Relaxed surfaces of InZn4AlMgO8 (Pm)

Miller indices refer to the conventional cell with roughly a = 5.7 Å, b = 3.2 Å, c = 18.9 Å, beta = 95.7°. A slab's termination, or an adsorbate's site, needn't be the most stable one. Unless it was free, the lattice is the bulk crystal's, which may come from another functional.

A (001) slab (2 Al, 2 In, 2 Mg, 16 O and 8 Zn atoms), relaxed in r2SCAN with the first 14 atoms held:
30
Lattice="3.2477 0 0 0 5.6631 0 0 0 31.3586" pbc="T T F"
O 0 1.879 12.01
O 1.624 4.742 11.983
In 0 0.008 13.112
In 1.624 2.842 13.085
O 1.624 0.958 14.194
O 0 3.783 14.188
Zn 1.624 0.955 16.151
Zn 0 3.777 16.157
O 0 0.002 16.764
O 1.624 2.83 16.781
Zn 0 0.009 18.728
Zn 1.624 2.827 18.758
O 0 3.798 19.343
O 1.624 0.938 19.388
O 0 1.757 7.118
O 1.624 4.887 7.201
Mg 1.624 2.811 7.447
Al 0 0.058 7.55
O 0 0.011 9.368
O 1.624 2.847 9.447
Zn 0 1.918 10.044
Zn 1.624 4.709 10.036
Zn 1.624 0.972 21.343
Zn 0 3.766 21.319
O 1.624 2.838 21.924
O 0 0.006 22.009
Al 0 5.623 23.827
Mg 1.624 2.872 23.927
O 1.624 0.795 24.173
O 0 3.924 24.259
